Relaxed structures from a DFT study of these cases:
- the reaction O-H* + HfCl4 → O-HfCl3* + HCl on β-Si3N4(0001) with 6.0 OH and 6.0 NH per nm²
- the reaction N-H* + HfCl4 → N-HfCl3* + HCl on β-Si3N4(0001) with 6.0 OH and 6.0 NH per nm²
- HfCl4 adsorbed on β-Si3N4(0001) with 6.0 OH and 6.0 NH per nm²

They can include metastable forms and reference structures, such as a clean host or a free molecule. Learned potentials proposed many of the starting structures, and made any amorphous part.

A slab (H36N60O9Si45), relaxed in r2SCAN+rVV10 with the first 60 atoms held:
150
Lattice="13.1581 0 0 -6.5791 11.3953 0 0 0 27.5" pbc="T T F"
H 10.907 0.976 6
H 6.859 1.361 6
H 1.971 1.461 6
H 4.328 4.775 6
H 0.28 5.159 6
H 8.55 5.26 6
H -2.251 8.573 6
H 6.859 8.958 6
H 1.971 9.058 6
H 4.546 1.866 6.36
H -0.657 2.727 6.36
H 9.268 3.005 6.359
H -2.033 5.664 6.36
H 5.922 6.525 6.36
H 2.69 6.803 6.359
H 4.546 9.463 6.36
H -0.657 10.323 6.36
H -3.89 10.602 6.359
N 8.772 0 7.197
Si 10.487 0.212 7.197
Si 7.731 1.378 7.197
Si 1.52 2.207 7.197
N -0.203 2.392 7.197
N 4.609 2.426 7.197
N 8.752 2.779 7.197
N 2.193 3.798 7.197
Si 3.908 4.011 7.197
Si 1.152 5.177 7.197
Si 8.099 6.006 7.197
N -1.97 6.225 7.197
N 6.376 6.19 7.197
N 2.173 6.577 7.197
N -4.386 7.597 7.197
Si -2.672 7.809 7.197
Si 7.731 8.975 7.197
Si 1.52 9.804 7.197
N -0.203 9.989 7.197
N 4.609 10.023 7.197
N -4.406 10.375 7.197
N 4.386 0 8.649
N 10.985 1.02 8.649
N 1.97 1.372 8.649
N 6.782 1.406 8.649
Si 5.059 1.591 8.649
Si -1.152 2.42 8.649
Si 9.251 3.586 8.649
N -2.193 3.798 8.649
N 4.406 4.818 8.649
N 0.203 5.205 8.649
N 8.549 5.171 8.649
Si -1.52 5.39 8.649
Si 5.427 6.218 8.649
Si 2.672 7.384 8.649
N 4.386 7.597 8.649
N -2.173 8.617 8.649
N 1.97 8.969 8.649
N 6.782 9.003 8.649
Si 5.059 9.188 8.649
Si -1.152 10.017 8.649
Si -3.908 11.183 8.649
N 8.772 0 10.12
Si 10.493 0.195 10.098
Si 7.741 1.392 10.098
Si 1.503 2.206 10.098
N -0.222 2.394 10.101
N 4.613 2.412 10.102
N 8.766 2.792 10.099
N 2.19 3.796 10.121
Si 3.909 3.999 10.099
Si 1.159 5.188 10.096
Si 8.089 6.009 10.098
N -1.963 6.209 10.099
N 6.36 6.189 10.101
N 2.183 6.588 10.097
N -4.385 7.6 10.116
Si -2.666 7.797 10.098
Si 7.738 8.987 10.101
Si 1.504 9.807 10.097
N -0.221 9.997 10.099
N 4.613 10.002 10.102
N -4.393 10.388 10.099
N 1.941 1.372 11.549
N 6.799 1.429 11.549
N 0.218 5.222 11.547
N 8.556 5.187 11.54
N -2.159 8.592 11.549
N 1.94 8.972 11.548
N 10.994 0.991 11.55
Si 5.079 1.588 11.563
Si -1.168 2.401 11.563
Si 9.246 3.608 11.561
N 4.396 4.802 11.557
Si -1.504 5.385 11.563
Si 5.423 6.202 11.568
Si 2.665 7.404 11.557
N 6.799 9.022 11.552
Si 5.08 9.177 11.567
Si -1.164 10.004 11.563
Si -3.915 11.194 11.565
N 4.385 0.002 11.665
N -2.19 3.796 11.663
N 4.383 7.591 11.659
N 6.437 6.176 12.931
Si 10.469 0.218 13.018
Si 7.733 1.361 13.015
Si 1.529 2.207 13.013
N -0.172 2.411 12.972
N 4.564 2.446 12.975
N 8.757 2.734 12.963
Si 3.884 4.019 13.005
Si 1.147 5.154 13.009
Si 8.121 6.013 13.012
N -2.001 6.243 12.974
N 2.172 6.53 12.961
Si -2.684 7.82 13.017
Si 7.723 8.94 13.027
Si 1.537 9.814 13.015
N -0.167 10.02 12.968
N 4.566 10.039 12.968
N -4.402 10.322 12.967
N 8.771 0 13.147
N 2.185 3.789 13.148
N -4.376 7.594 13.142
H 4.084 1.817 13.619
H 9.518 2.66 13.637
H -0.478 3.123 13.634
H -2.478 5.625 13.63
H 2.949 6.455 13.614
H 4.125 9.416 13.644
H -3.631 10.225 13.628
H -0.471 10.734 13.63
H 5.976 6.435 13.795
H 1.886 0.427 14.236
H 6.022 1.97 14.224
H -0.556 5.753 14.246
H 1.852 8.03 14.233
H -1.306 9.002 14.24
O 10.924 1.084 14.324
O 6.746 1.329 14.316
O 2.062 1.38 14.318
H 11.843 1.389 14.255
H 8.416 4.258 14.286
O 4.36 4.923 14.301
O 0.179 5.121 14.324
O 8.653 5.196 14.324
O -2.222 8.69 14.319
O 6.772 8.939 14.348
O 2.051 8.976 14.318
H 6.05 9.58 14.282
H 3.92 4.687 15.122

A slab (Cl3H35HfN60O9Si45), relaxed in r2SCAN+rVV10 with the first 60 atoms held:
153
Lattice="13.1581 0 0 -6.5791 11.3953 0 0 0 27.5" pbc="T T F"
H 10.907 0.976 6
H 6.859 1.361 6
H 1.971 1.461 6
H 4.328 4.775 6
H 0.28 5.159 6
H 8.55 5.26 6
H -2.251 8.573 6
H 6.859 8.958 6
H 1.971 9.058 6
H 4.546 1.866 6.36
H -0.657 2.727 6.36
H 9.269 3.005 6.359
H -2.033 5.664 6.36
H 5.922 6.525 6.36
H 2.689 6.803 6.359
H 4.546 9.463 6.36
H -0.657 10.323 6.36
H -3.89 10.602 6.359
N 8.772 0 7.197
Si 10.487 0.212 7.197
Si 7.731 1.379 7.197
Si 1.52 2.207 7.197
N -0.203 2.392 7.197
N 4.609 2.426 7.197
N 8.752 2.779 7.197
N 2.193 3.798 7.197
Si 3.908 4.011 7.197
Si 1.152 5.177 7.197
Si 8.099 6.006 7.197
N -1.97 6.225 7.197
N 6.376 6.191 7.197
N 2.173 6.577 7.197
N -4.386 7.597 7.197
Si -2.672 7.809 7.197
Si 7.731 8.975 7.197
Si 1.52 9.804 7.197
N -0.203 9.989 7.197
N 4.609 10.023 7.197
N -4.406 10.375 7.197
N 4.386 0 8.649
N 10.985 1.02 8.649
N 1.97 1.372 8.649
N 6.783 1.406 8.649
Si 5.059 1.591 8.649
Si -1.152 2.42 8.649
Si 9.251 3.586 8.649
N -2.193 3.799 8.649
N 4.406 4.818 8.649
N 0.203 5.205 8.649
N 8.549 5.171 8.649
Si -1.52 5.389 8.649
Si 5.427 6.218 8.649
Si 2.672 7.384 8.649
N 4.386 7.597 8.649
N -2.173 8.617 8.649
N 1.97 8.969 8.649
N 6.782 9.003 8.649
Si 5.059 9.188 8.649
Si -1.152 10.017 8.649
Si -3.908 11.183 8.649
Si 10.493 0.199 10.101
Si 7.742 1.384 10.099
Si 1.503 2.216 10.093
N -0.22 2.396 10.099
N 4.62 2.409 10.102
N 8.762 2.792 10.098
N 2.196 3.799 10.111
Si 3.916 3.993 10.098
Si 1.163 5.186 10.098
Si 8.086 6.003 10.1
N -1.959 6.22 10.101
N 6.361 6.188 10.104
N 2.186 6.588 10.101
N 8.767 7.597 10.138
Si -2.67 7.802 10.097
Si 7.74 8.986 10.084
Si 1.51 9.803 10.101
N -0.221 9.979 10.104
N 4.617 10.004 10.1
N -4.405 10.391 10.091
N 2.197 11.392 10.109
N 1.953 1.387 11.54
N 6.801 1.378 11.541
N 8.562 5.188 11.547
N -2.232 8.64 11.542
N 1.973 8.976 11.543
N 6.784 8.998 11.53
Si -3.903 11.22 11.534
N 10.996 0.992 11.55
Si 5.095 1.584 11.566
Si -1.168 2.402 11.564
Si 9.253 3.588 11.57
N 4.414 4.79 11.55
N 0.222 5.201 11.552
Si -1.499 5.394 11.565
Si 5.418 6.191 11.57
Si 2.663 7.399 11.568
Si 5.055 9.18 11.568
Si -1.16 10.006 11.571
N 4.387 0.005 11.657
N -2.184 3.803 11.658
N 4.39 7.583 11.676
N 8.726 2.701 12.914
N -1.969 6.312 12.926
Si 7.725 8.987 12.944
N -4.423 10.35 12.917
Si 10.467 0.224 13.027
Si 7.731 1.328 13.019
Si 1.545 2.212 13.01
N -0.16 2.397 12.967
N 4.595 2.451 12.968
Si 3.901 4.013 13.015
Si 1.157 5.147 13.001
Si 8.127 5.961 13.017
N 6.43 6.176 12.971
N 2.17 6.523 12.969
Si -2.659 7.848 13.007
Si 1.532 9.79 13.025
N -0.165 9.921 12.951
N 4.607 10.051 12.973
N 2.203 3.793 13.128
N 2.196 11.365 13.134
N 8.742 7.594 13.246
H -0.487 3.098 13.63
H 2.932 6.462 13.643
H -3.692 10.346 13.625
H 4.19 1.827 13.664
H 6.088 6.803 13.696
H 4.212 9.436 13.683
H 9.17 2.989 13.778
H -1.857 5.816 13.804
H -0.619 10.2 13.815
O 10.946 1.046 14.348
O 6.792 1.316 14.349
O 2.085 1.446 14.348
H 11.852 1.376 14.253
H 6.113 2.002 14.332
O 4.301 4.875 14.347
O 0.12 5.102 14.283
O 8.747 5.11 14.266
H 1.783 8.054 14.332
O 2.066 8.978 14.336
H 5.236 5.101 14.421
O -2.475 8.63 14.418
O 6.945 8.964 14.395
H 1.816 0.53 14.474
H 6.345 9.693 14.598
H 0.52 4.899 15.133
H 8.28 5.192 15.112
Hf -4.015 8.088 15.612
Cl 7.244 6.706 16.329
Cl -4.282 10.149 16.671
Cl -2.576 6.833 16.945

A slab (Cl3H35HfN60O9Si45), relaxed in r2SCAN+rVV10 with the first 60 atoms held:
153
Lattice="13.1581 0 0 -6.5791 11.3953 0 0 0 27.5" pbc="T T F"
H 10.907 0.976 6
H 6.859 1.361 6
H 1.971 1.461 6
H 4.328 4.775 6
H 0.28 5.159 6
H 8.55 5.26 6
H -2.251 8.573 6
H 6.859 8.958 6
H 1.971 9.058 6
H 4.546 1.866 6.36
H -0.657 2.727 6.36
H 9.268 3.005 6.359
H -2.033 5.664 6.36
H 5.922 6.525 6.36
H 2.69 6.803 6.359
H 4.546 9.463 6.36
H -0.657 10.323 6.36
H -3.89 10.602 6.359
N 8.772 0 7.197
Si 10.487 0.212 7.197
Si 7.731 1.378 7.197
Si 1.52 2.207 7.197
N -0.203 2.392 7.197
N 4.609 2.426 7.197
N 8.752 2.779 7.197
N 2.193 3.798 7.197
Si 3.908 4.011 7.197
Si 1.152 5.177 7.197
Si 8.099 6.006 7.197
N -1.97 6.225 7.197
N 6.376 6.19 7.197
N 2.173 6.577 7.197
N -4.386 7.597 7.197
Si -2.672 7.809 7.197
Si 7.731 8.975 7.197
Si 1.52 9.804 7.197
N -0.203 9.989 7.197
N 4.609 10.023 7.197
N -4.406 10.375 7.197
N 4.386 0 8.649
N 10.985 1.02 8.649
N 1.97 1.372 8.649
N 6.782 1.406 8.649
Si 5.059 1.591 8.649
Si -1.152 2.42 8.649
Si 9.251 3.586 8.649
N -2.193 3.798 8.649
N 4.406 4.818 8.649
N 0.203 5.205 8.649
N 8.549 5.171 8.649
Si -1.52 5.39 8.649
Si 5.427 6.218 8.649
Si 2.672 7.384 8.649
N 4.386 7.597 8.649
N -2.173 8.617 8.649
N 1.97 8.969 8.649
N 6.782 9.003 8.649
Si 5.059 9.188 8.649
Si -1.152 10.017 8.649
Si -3.908 11.183 8.649
N 8.772 0.002 10.116
Si 10.492 0.198 10.098
Si 7.741 1.391 10.098
Si 1.509 2.212 10.1
N -0.217 2.397 10.1
N 4.614 2.411 10.098
N 8.77 2.79 10.098
N 2.193 3.802 10.122
Si 3.914 3.997 10.098
Si 1.16 5.192 10.098
Si 8.081 6.006 10.097
N -1.964 6.211 10.1
N 6.356 6.19 10.101
N 2.183 6.593 10.101
N 8.772 7.593 10.114
Si -2.668 7.799 10.099
Si 7.736 8.981 10.095
Si 1.504 9.808 10.098
N -0.223 9.989 10.101
N 4.613 10.006 10.099
N -4.398 10.386 10.102
N 11.001 0.995 11.547
N 6.803 1.435 11.549
N 4.412 4.794 11.55
N 8.517 5.168 11.547
N 1.954 8.983 11.547
N 6.788 8.981 11.535
N 1.959 1.387 11.558
Si 5.083 1.586 11.56
Si -1.164 2.406 11.56
Si 9.246 3.602 11.562
N 0.219 5.228 11.55
Si -1.502 5.391 11.563
Si 5.41 6.205 11.564
Si 2.659 7.41 11.566
N -2.179 8.603 11.556
Si 5.076 9.178 11.559
Si -1.163 10.007 11.57
Si -3.914 11.196 11.566
N 4.386 0.005 11.652
N -2.19 3.802 11.663
N 4.379 7.594 11.664
N -0.152 10.014 12.944
N -4.445 10.328 12.931
Si 10.478 0.22 13.015
Si 7.735 1.356 13.017
Si 1.536 2.228 13.003
N -0.165 2.426 12.971
N 4.57 2.448 12.963
N 8.765 2.733 12.967
Si 3.892 4.023 13.014
Si 1.149 5.17 13.015
Si 8.104 6.006 13.011
N 6.4 6.204 12.977
N -2.019 6.25 12.969
N 2.166 6.542 12.969
Si -2.711 7.823 13.002
Si 7.72 8.956 13.004
Si 1.537 9.822 13.015
N 4.578 10.041 12.966
N 8.784 0.004 13.139
N 8.753 7.587 13.121
N 2.19 3.808 13.154
H 4.149 1.808 13.633
H 9.537 2.636 13.627
H -0.47 3.154 13.616
H -2.497 5.625 13.618
H 6.102 6.922 13.636
H 4.12 9.421 13.634
H 2.917 6.487 13.655
H -0.542 10.555 13.71
H -4.201 10.775 13.808
H 11.862 1.397 14.224
H 8.464 4.234 14.245
O 10.946 1.09 14.316
O 2.06 1.343 14.293
O 6.78 1.338 14.336
H 6.056 1.979 14.282
O 4.344 4.874 14.332
O 0.167 5.115 14.32
H 5.259 5.189 14.261
O 8.643 5.186 14.317
H -0.556 5.76 14.25
O 6.766 8.922 14.328
O 2.073 9.021 14.334
H 6.052 9.576 14.274
H 1.793 8.097 14.359
O -2.23 8.599 14.361
H 2.135 1.824 15.122
Hf -2.098 9.007 16.197
Cl -2.114 11.332 16.325
Cl -0.141 8.04 16.97
Cl -3.942 8.107 17.25

A slab (H36N60O9Si45), relaxed in r2SCAN+rVV10 with the first 60 atoms held:
150
Lattice="13.1581 0 0 -6.5791 11.3953 0 0 0 27.5" pbc="T T F"
H 10.907 0.976 6
H 6.859 1.361 6
H 1.971 1.461 6
H 4.328 4.775 6
H 0.28 5.159 6
H 8.55 5.26 6
H -2.251 8.573 6
H 6.859 8.958 6
H 1.971 9.058 6
H 4.546 1.866 6.36
H -0.657 2.727 6.36
H 9.268 3.005 6.359
H -2.033 5.664 6.36
H 5.922 6.525 6.36
H 2.69 6.803 6.359
H 4.546 9.463 6.36
H -0.657 10.323 6.36
H -3.89 10.602 6.359
N 8.772 0 7.197
Si 10.487 0.212 7.197
Si 7.731 1.378 7.197
Si 1.52 2.207 7.197
N -0.203 2.392 7.197
N 4.609 2.426 7.197
N 8.752 2.779 7.197
N 2.193 3.798 7.197
Si 3.908 4.011 7.197
Si 1.152 5.177 7.197
Si 8.099 6.006 7.197
N -1.97 6.225 7.197
N 6.376 6.19 7.197
N 2.173 6.577 7.197
N -4.386 7.597 7.197
Si -2.672 7.809 7.197
Si 7.731 8.975 7.197
Si 1.52 9.804 7.197
N -0.203 9.989 7.197
N 4.609 10.023 7.197
N -4.406 10.375 7.197
N 4.386 0 8.649
N 10.985 1.02 8.649
N 1.97 1.372 8.649
N 6.782 1.406 8.649
Si 5.059 1.591 8.649
Si -1.152 2.42 8.649
Si 9.251 3.586 8.649
N -2.193 3.798 8.649
N 4.406 4.818 8.649
N 0.203 5.205 8.649
N 8.549 5.171 8.649
Si -1.52 5.39 8.649
Si 5.427 6.218 8.649
Si 2.672 7.384 8.649
N 4.386 7.597 8.649
N -2.173 8.617 8.649
N 1.97 8.969 8.649
N 6.782 9.003 8.649
Si 5.059 9.188 8.649
Si -1.152 10.017 8.649
Si -3.908 11.183 8.649
N 8.777 0.002 10.116
Si 10.497 0.196 10.098
Si 7.74 1.386 10.1
Si 1.503 2.206 10.1
N -0.222 2.396 10.1
N 4.616 2.414 10.104
N 8.761 2.79 10.099
N 2.187 3.796 10.118
Si 3.906 4 10.098
Si 1.159 5.188 10.096
Si 8.087 6.006 10.097
N -1.964 6.211 10.101
N 6.36 6.187 10.101
N 2.18 6.59 10.095
N 8.77 7.597 10.119
Si -2.671 7.798 10.098
Si 7.738 8.988 10.099
Si 1.513 9.808 10.094
N -0.215 9.989 10.099
N 4.621 10.006 10.102
N -4.396 10.388 10.097
N 4.365 4.822 11.547
N 0.215 5.225 11.547
N 8.554 5.183 11.541
N 1.986 8.986 11.534
N 11 0.991 11.551
N 1.943 1.374 11.552
N 6.8 1.398 11.554
Si 5.079 1.586 11.569
Si -1.162 2.404 11.565
Si 9.241 3.6 11.562
Si -1.505 5.383 11.561
Si 5.414 6.196 11.563
Si 2.671 7.404 11.551
N -2.18 8.6 11.556
N 6.799 9.016 11.551
Si 5.08 9.176 11.565
Si -1.158 10.002 11.562
Si -3.91 11.2 11.56
N 10.964 3.795 11.668
N 4.388 7.592 11.657
N -2.193 11.391 11.651
N 4.599 2.485 12.935
N 6.425 6.162 12.93
N -0.142 9.959 12.926
Si 10.481 0.215 13.016
Si 7.723 1.337 13.013
Si 1.547 2.207 13.025
N -0.163 2.419 12.967
N 8.745 2.72 12.961
Si 3.891 4.019 13.002
Si 1.15 5.158 13.007
Si 8.105 6 13.01
N -2.008 6.242 12.978
N 2.168 6.541 12.959
Si -2.695 7.814 13
Si 7.721 8.94 13.021
Si 1.543 9.801 13.003
N 4.583 10.037 12.975
N -4.405 10.319 12.956
N 2.187 3.797 13.153
N 8.77 7.582 13.153
N 2.206 11.383 13.153
H 9.514 2.642 13.626
H -0.466 3.135 13.626
H -2.503 5.614 13.612
H 2.949 6.46 13.607
H 4.126 9.413 13.64
H -3.637 10.267 13.62
H 4.692 1.971 13.803
H 5.951 6.376 13.8
H -0.642 10.04 13.802
H 11.85 1.41 14.229
H -0.564 5.768 14.206
H 1.832 8.035 14.24
H 1.826 0.43 14.252
O 10.938 1.086 14.322
O 2.013 1.377 14.347
O 6.739 1.354 14.333
H 8.4 4.242 14.268
O 4.354 4.919 14.31
O 0.173 5.141 14.319
O 8.637 5.181 14.323
O -2.209 8.709 14.307
O 2.041 8.98 14.327
H 6.05 9.579 14.268
O 6.786 8.953 14.355
H 7.096 0.844 15.065
H 3.866 4.694 15.108
H -2.693 8.487 15.108

A slab (Cl3H35HfN60O9Si45), relaxed in r2SCAN+rVV10 with the first 60 atoms held:
153
Lattice="13.1581 0 0 -6.5791 11.3953 0 0 0 27.5" pbc="T T F"
H 10.907 0.976 6
H 6.859 1.361 6
H 1.971 1.461 6
H 4.328 4.775 6
H 0.28 5.159 6
H 8.55 5.26 6
H -2.251 8.573 6
H 6.859 8.958 6
H 1.971 9.058 6
H 4.546 1.866 6.36
H -0.657 2.727 6.36
H 9.268 3.005 6.359
H -2.033 5.664 6.36
H 5.922 6.525 6.36
H 2.69 6.803 6.359
H 4.546 9.463 6.36
H -0.657 10.323 6.36
H -3.89 10.602 6.359
N 8.772 0 7.197
Si 10.487 0.212 7.197
Si 7.731 1.378 7.197
Si 1.52 2.207 7.197
N -0.203 2.392 7.197
N 4.609 2.426 7.197
N 8.752 2.779 7.197
N 2.193 3.798 7.197
Si 3.908 4.011 7.197
Si 1.152 5.177 7.197
Si 8.099 6.006 7.197
N -1.97 6.225 7.197
N 6.376 6.19 7.197
N 2.173 6.577 7.197
N -4.386 7.597 7.197
Si -2.672 7.809 7.197
Si 7.731 8.975 7.197
Si 1.52 9.804 7.197
N -0.203 9.989 7.197
N 4.609 10.023 7.197
N -4.406 10.375 7.197
N 4.386 0 8.649
N 10.985 1.02 8.649
N 1.97 1.372 8.649
N 6.782 1.406 8.649
Si 5.059 1.591 8.649
Si -1.152 2.42 8.649
Si 9.251 3.586 8.649
N -2.193 3.798 8.649
N 4.406 4.818 8.649
N 0.203 5.205 8.649
N 8.549 5.171 8.649
Si -1.52 5.39 8.649
Si 5.427 6.218 8.649
Si 2.672 7.384 8.649
N 4.386 7.597 8.649
N -2.173 8.617 8.649
N 1.97 8.969 8.649
N 6.782 9.003 8.649
Si 5.059 9.188 8.649
Si -1.152 10.017 8.649
Si -3.908 11.183 8.649
N 8.771 0.007 10.115
Si 10.491 0.211 10.103
Si 7.731 1.389 10.098
Si 1.499 2.211 10.094
N -0.223 2.388 10.111
N 4.607 2.412 10.108
N 8.759 2.79 10.104
N 2.187 3.795 10.103
Si 3.904 4.001 10.085
Si 1.159 5.188 10.094
Si 8.098 5.996 10.099
N -1.968 6.204 10.108
N 6.377 6.208 10.091
N 2.174 6.592 10.093
N 8.773 7.591 10.116
Si -2.669 7.794 10.095
Si 7.736 8.97 10.094
Si 1.515 9.811 10.097
N -0.219 9.984 10.1
N 4.626 10.022 10.097
N -4.384 10.37 10.106
N 1.962 1.36 11.528
N 6.771 1.392 11.535
N 4.376 4.867 11.493
N 0.207 5.208 11.535
N 8.581 5.171 11.542
Si 5.419 6.234 11.539
N 1.999 8.995 11.528
Si -3.875 11.223 11.518
N 10.975 1.011 11.554
Si 5.06 1.64 11.617
Si -1.129 2.376 11.607
Si 9.241 3.567 11.59
Si -1.507 5.354 11.564
Si 2.666 7.41 11.551
N 4.383 7.612 11.641
N -2.213 8.619 11.553
N 6.791 9 11.55
Si 5.055 9.201 11.568
Si -1.141 9.999 11.573
N 4.396 0.004 11.701
N 10.974 3.764 11.715
Si 3.896 4.089 12.94
N 6.429 6.201 12.916
N 2.133 6.559 12.946
N -0.125 9.905 12.922
N 4.607 10.094 12.943
Si 10.465 0.233 13.026
Si 7.683 1.303 12.986
Si 1.654 2.197 13.035
N -0.08 2.329 13.002
N 4.612 2.547 12.994
N 8.663 2.709 12.973
Si 1.147 5.158 12.992
Si 8.1 5.965 13.003
N -2 6.224 12.976
Si -2.681 7.783 12.984
Si 7.661 8.836 13.01
Si 1.567 9.786 13.015
N -4.428 10.322 13.026
N 2.204 3.82 13.064
N 8.778 7.561 13.111
N 2.189 11.387 13.147
H -2.444 5.596 13.645
H 2.893 6.492 13.623
H -3.57 10.094 13.552
H -4.809 11.069 13.639
H 9.341 2.742 13.731
H -0.404 3.002 13.697
H 5.888 6.051 13.765
H 4.571 9.541 13.791
H -0.607 10.069 13.798
O 6.561 1.107 14.213
O 2.412 1.336 14.182
O 4.306 5.095 14.185
O -2.23 8.733 14.24
O 10.884 1.093 14.348
O 0.195 5.086 14.317
H -0.505 5.752 14.296
H 1.805 8.064 14.334
H 11.827 1.298 14.381
O 8.577 5.23 14.377
O 2.054 8.998 14.355
O 6.756 8.991 14.354
H 8.066 4.458 14.661
H 6.971 0.841 15.047
Hf 4.318 1.848 14.962
H 6.922 8.344 15.044
H 4.038 4.797 15.072
H -2.575 8.57 15.121
Cl 6.115 3.223 16.044
Cl -2.044 11.15 16.069
Cl 2.957 3.237 16.383

A slab (Cl4H36HfN60O9Si45), relaxed in r2SCAN+rVV10 with the first 60 atoms held:
155
Lattice="13.1581 0 0 -6.5791 11.3953 0 0 0 27.5" pbc="T T F"
H 10.907 0.976 6
H 6.859 1.361 6
H 1.971 1.461 6
H 4.328 4.775 6
H 0.28 5.159 6
H 8.55 5.26 6
H -2.251 8.573 6
H 6.859 8.958 6
H 1.971 9.058 6
H 4.546 1.866 6.36
H -0.657 2.727 6.36
H 9.268 3.005 6.359
H -2.033 5.664 6.36
H 5.922 6.525 6.36
H 2.69 6.803 6.359
H 4.546 9.463 6.36
H -0.657 10.323 6.36
H -3.89 10.602 6.359
N 8.772 0 7.197
Si 10.487 0.212 7.197
Si 7.731 1.378 7.197
Si 1.52 2.207 7.197
N -0.203 2.392 7.197
N 4.609 2.426 7.197
N 8.752 2.779 7.197
N 2.193 3.798 7.197
Si 3.908 4.011 7.197
Si 1.152 5.177 7.197
Si 8.099 6.006 7.197
N -1.97 6.225 7.197
N 6.376 6.19 7.197
N 2.173 6.577 7.197
N -4.386 7.597 7.197
Si -2.672 7.809 7.197
Si 7.731 8.975 7.197
Si 1.52 9.804 7.197
N -0.203 9.989 7.197
N 4.609 10.023 7.197
N -4.406 10.375 7.197
N 4.386 0 8.649
N 10.985 1.02 8.649
N 1.97 1.372 8.649
N 6.782 1.406 8.649
Si 5.059 1.591 8.649
Si -1.152 2.42 8.649
Si 9.251 3.586 8.649
N -2.193 3.798 8.649
N 4.406 4.818 8.649
N 0.203 5.205 8.649
N 8.549 5.171 8.649
Si -1.52 5.39 8.649
Si 5.427 6.218 8.649
Si 2.672 7.384 8.649
N 4.386 7.597 8.649
N -2.173 8.617 8.649
N 1.97 8.969 8.649
N 6.782 9.003 8.649
Si 5.059 9.188 8.649
Si -1.152 10.017 8.649
Si -3.908 11.183 8.649
Si 10.483 0.205 10.097
Si 7.742 1.391 10.098
Si 1.504 2.211 10.092
N -0.216 2.386 10.1
N 4.614 2.412 10.103
N 8.764 2.792 10.099
N 2.196 3.793 10.122
Si 3.915 4.005 10.102
Si 1.161 5.186 10.103
Si 8.09 6.002 10.096
N -1.954 6.216 10.106
N 6.364 6.202 10.097
N 2.183 6.587 10.098
N 8.771 7.595 10.104
Si -2.669 7.798 10.093
Si 7.731 8.969 10.096
Si 1.506 9.806 10.097
N -0.223 9.995 10.099
N 4.617 10.014 10.1
N -4.395 10.379 10.106
N 2.187 11.393 10.103
N 10.955 1.019 11.538
N 1.967 1.367 11.546
N 6.799 1.422 11.546
N 4.404 4.824 11.547
N 8.569 5.181 11.532
N -2.217 8.642 11.533
N 1.94 8.971 11.543
N 6.787 9.007 11.546
Si -3.882 11.216 11.519
Si 5.09 1.607 11.571
Si -1.165 2.395 11.565
Si 9.257 3.601 11.566
N 0.226 5.196 11.555
Si -1.493 5.385 11.573
Si 5.425 6.227 11.563
Si 2.659 7.404 11.565
Si 5.058 9.201 11.576
Si -1.153 10.002 11.565
N 4.392 0.006 11.686
N -2.182 3.794 11.662
N 4.377 7.608 11.659
N -0.133 2.361 12.93
N -1.938 6.299 12.939
N 6.466 6.251 12.91
Si 10.455 0.245 13.013
Si 7.726 1.362 13.017
Si 1.552 2.237 12.988
N 4.589 2.485 12.955
N 8.735 2.747 12.97
Si 3.908 4.051 13.006
Si 1.14 5.154 13.022
Si 8.149 5.998 13.005
N 2.158 6.533 12.965
Si -2.662 7.817 12.999
Si 7.646 8.82 13.022
Si 1.545 9.812 13.014
N -0.166 9.999 12.967
N 4.598 10.1 12.955
N -4.455 10.333 13.033
N 8.758 0.001 13.095
N 2.209 3.805 13.136
N -4.355 7.59 13.083
H 2.915 6.486 13.645
H -3.631 10.122 13.621
H -0.476 10.694 13.645
H -4.939 11.059 13.581
H 4.293 1.88 13.714
H 9.478 2.7 13.667
H -0.606 2.691 13.763
H -1.818 5.806 13.817
H 5.975 6.307 13.796
H 4.432 9.507 13.762
O 10.836 1.179 14.295
O 6.783 1.262 14.346
O 2.048 1.351 14.277
H 8.381 4.277 14.332
O 4.383 4.99 14.266
O 0.146 5.142 14.323
H 1.805 8.068 14.308
O -2.308 8.746 14.297
H -1.379 9.019 14.329
O 2.049 9.004 14.334
O 8.601 5.217 14.352
O 6.75 8.851 14.358
H 6.184 1.991 14.536
H 11.552 0.897 14.89
H 6.646 9.646 14.907
H 4.246 4.571 15.13
H 0.458 4.668 15.107
Cl 13.074 0.052 16.17
Hf 2.033 1.361 16.212
Cl 4.11 2.629 16.356
Cl 0.788 3.238 16.995
Cl -3.471 10.849 17.051
